Relaxed structures: I41/amd ThSiO4(100) on P63/mmc MoTe2(0001)

1 cell of ThSiO4(100) on 4 of MoTe2(0001), with [001] along [1-100]; the film is strained by −0.5% and −3.0% in the plane and +1.5% along its normal. The learned potential PET-MAD placed the film on the substrate, for up to three pairs of terminations. DFT then relaxed up to 6 Å on each side of the interface, with the rest of the substrate held and the rest of the film rigid, and the same atoms of each slab alone.

The interface (16 Mo, 48 O, 12 Si, 32 Te and 12 Th atoms), relaxed in r2SCAN+rVV10:
120
Lattice="0 6.1415 0 -7.0916 0 0 0 0 61.44" pbc="T T F"
Te -5.324 1.024 6.823
Te -1.778 1.024 6.823
Te -3.551 4.094 6.823
Te -0.005 4.094 6.823
Mo -3.553 2.048 8.612
Mo -0.007 2.048 8.612
Mo -5.326 5.119 8.612
Mo -1.78 5.119 8.612
Te -5.325 1.024 10.406
Te -1.779 1.024 10.406
Te -3.552 4.094 10.406
Te -0.006 4.094 10.406
Te -3.546 2.047 13.884
Te 0 2.047 13.884
Te -5.319 5.118 13.884
Te -1.773 5.118 13.884
Mo -5.319 1.024 15.68
Mo -1.773 1.024 15.68
Mo -3.546 4.094 15.68
Mo 0 4.094 15.68
Te -3.546 2.047 17.475
Te 0 2.047 17.475
Te -5.319 5.118 17.475
Te -1.773 5.118 17.475
Te -5.319 1.024 21.004
Te -1.773 1.024 21.004
Te -3.546 4.094 21.004
Te 0 4.094 21.004
Mo -3.546 2.047 22.799
Mo 0 2.047 22.799
Mo -5.319 5.118 22.799
Mo -1.773 5.118 22.799
Te -5.319 1.024 24.595
Te -1.773 1.024 24.595
Te -3.546 4.094 24.595
Te 0 4.094 24.595
Te -7.085 1.936 28.083
Te -3.546 1.935 28.082
Te -5.315 4.993 28.104
Te -1.769 4.991 28.101
Mo -5.315 0.909 29.88
Mo -1.769 0.912 29.87
Mo -7.087 3.967 29.896
Mo -3.543 3.967 29.896
Te -3.536 1.914 31.664
Te -0.002 1.914 31.664
Te -5.316 4.997 31.689
Te -1.769 5.012 31.682
O -1.77 1.508 34.211
O -5.317 2.151 34.212
O -3.018 3.657 35.338
O -0.525 3.656 35.34
O -6.563 0.004 35.35
O -4.071 0.004 35.35
Si -5.317 1.058 35.383
Si -1.772 2.602 35.379
Th -5.317 4.055 35.424
Th -1.771 5.748 35.42
O -1.773 1.647 36.719
O -5.318 2.016 36.721
O -5.321 4.632 37.725
O -1.777 5.164 37.723
O -6.587 0.525 39.006
O -4.058 0.524 39.01
Th -1.777 1.072 39.019
Th -5.323 2.583 39.021
O -3.041 3.13 39.01
O -0.512 3.13 39.007
Si -1.776 4.151 39.001
Si -5.323 5.646 39.002
O -5.325 4.65 40.286
O -1.774 5.146 40.285
O -1.77 1.578 41.342
O -5.322 2.076 41.343
O -6.581 0.048 42.623
O -4.058 0.055 42.62
Si -5.321 1.073 42.621
Si -1.772 2.581 42.621
O -3.033 3.603 42.618
O -0.512 3.608 42.624
Th -5.316 4.135 42.622
Th -1.773 5.663 42.621
O -1.779 1.58 43.901
O -5.32 2.075 43.9
O -5.316 4.649 44.957
O -1.776 5.147 44.958
O -6.579 0.532 46.233
O -4.058 0.537 46.239
Th -1.77 1.064 46.237
Th -5.319 2.592 46.236
O -3.035 3.118 46.239
O -0.512 3.126 46.235
Si -1.775 4.144 46.237
Si -5.317 5.652 46.236
O -5.325 4.65 47.516
O -1.774 5.146 47.515
O -1.77 1.578 48.572
O -5.322 2.076 48.573
O -6.581 0.061 49.841
O -4.053 0.063 49.833
O -3.035 3.593 49.836
O -0.509 3.594 49.839
Th -5.316 4.149 49.84
Th -1.77 5.648 49.84
Si -5.318 1.078 49.85
Si -1.772 2.575 49.85
O -1.775 1.559 51.123
O -5.317 2.096 51.121
O -5.309 4.718 52.132
O -1.773 5.08 52.135
Th -1.764 0.973 53.405
Th -5.31 2.682 53.406
O -6.552 0.587 53.514
O -4.069 0.587 53.515
O -3.008 3.07 53.523
O -0.523 3.072 53.512
Si -1.766 4.135 53.501
Si -5.311 5.662 53.499
O -5.31 4.542 54.638
O -1.764 5.258 54.639

The strained slab of I41/amd ThSiO4(100) alone (48 O, 12 Si and 12 Th atoms), relaxed in r2SCAN+rVV10:
72
Lattice="0 6.1415 0 -7.0916 0 0 0 0 33.6" pbc="T T F"
O -1.778 1.471 6.573
O -5.325 2.152 6.573
Si -5.324 1.039 7.722
Si -1.779 2.584 7.722
O -3.02 3.647 7.692
O -0.537 3.646 7.695
O -6.566 6.118 7.693
O -4.083 6.118 7.694
Th -5.324 4.016 7.812
Th -1.779 5.748 7.811
O -1.78 1.643 9.085
O -5.325 1.979 9.085
O -5.329 4.61 10.1
O -1.784 5.153 10.099
O -6.595 0.507 11.377
O -4.065 0.506 11.382
Th -1.784 1.06 11.391
Th -5.33 2.562 11.392
O -3.049 3.115 11.381
O -0.519 3.115 11.379
Si -1.784 4.135 11.374
Si -5.331 5.628 11.374
O -5.335 4.634 12.657
O -1.783 5.129 12.656
O -1.78 1.562 13.713
O -5.331 2.06 13.714
O -6.591 0.031 14.995
O -4.068 0.038 14.991
Si -5.33 1.057 14.993
Si -1.781 2.565 14.992
O -3.043 3.586 14.989
O -0.521 3.592 14.995
Th -5.325 4.118 14.993
Th -1.782 5.647 14.992
O -1.789 1.563 16.272
O -5.329 2.059 16.271
O -5.325 4.633 17.328
O -1.785 5.131 17.329
O -6.588 0.515 18.605
O -4.067 0.521 18.611
Th -1.779 1.047 18.608
Th -5.328 2.576 18.607
O -3.045 3.102 18.61
O -0.522 3.109 18.606
Si -1.784 4.128 18.608
Si -5.327 5.636 18.608
O -5.335 4.634 19.887
O -1.783 5.129 19.887
O -1.78 1.562 20.944
O -5.331 2.06 20.945
O -6.591 0.044 22.212
O -4.062 0.046 22.205
Si -5.327 1.062 22.221
Si -1.781 2.558 22.222
O -3.044 3.577 22.207
O -0.519 3.577 22.211
Th -5.325 4.133 22.212
Th -1.779 5.631 22.211
O -1.784 1.542 23.494
O -5.326 2.079 23.493
O -5.319 4.701 24.503
O -1.782 5.064 24.506
Th -1.774 0.956 25.776
Th -5.319 2.666 25.777
O -6.561 0.571 25.885
O -4.079 0.57 25.887
O -3.017 3.053 25.894
O -0.532 3.055 25.884
Si -1.775 4.118 25.873
Si -5.32 5.645 25.87
O -5.319 4.525 27.009
O -1.773 5.241 27.01
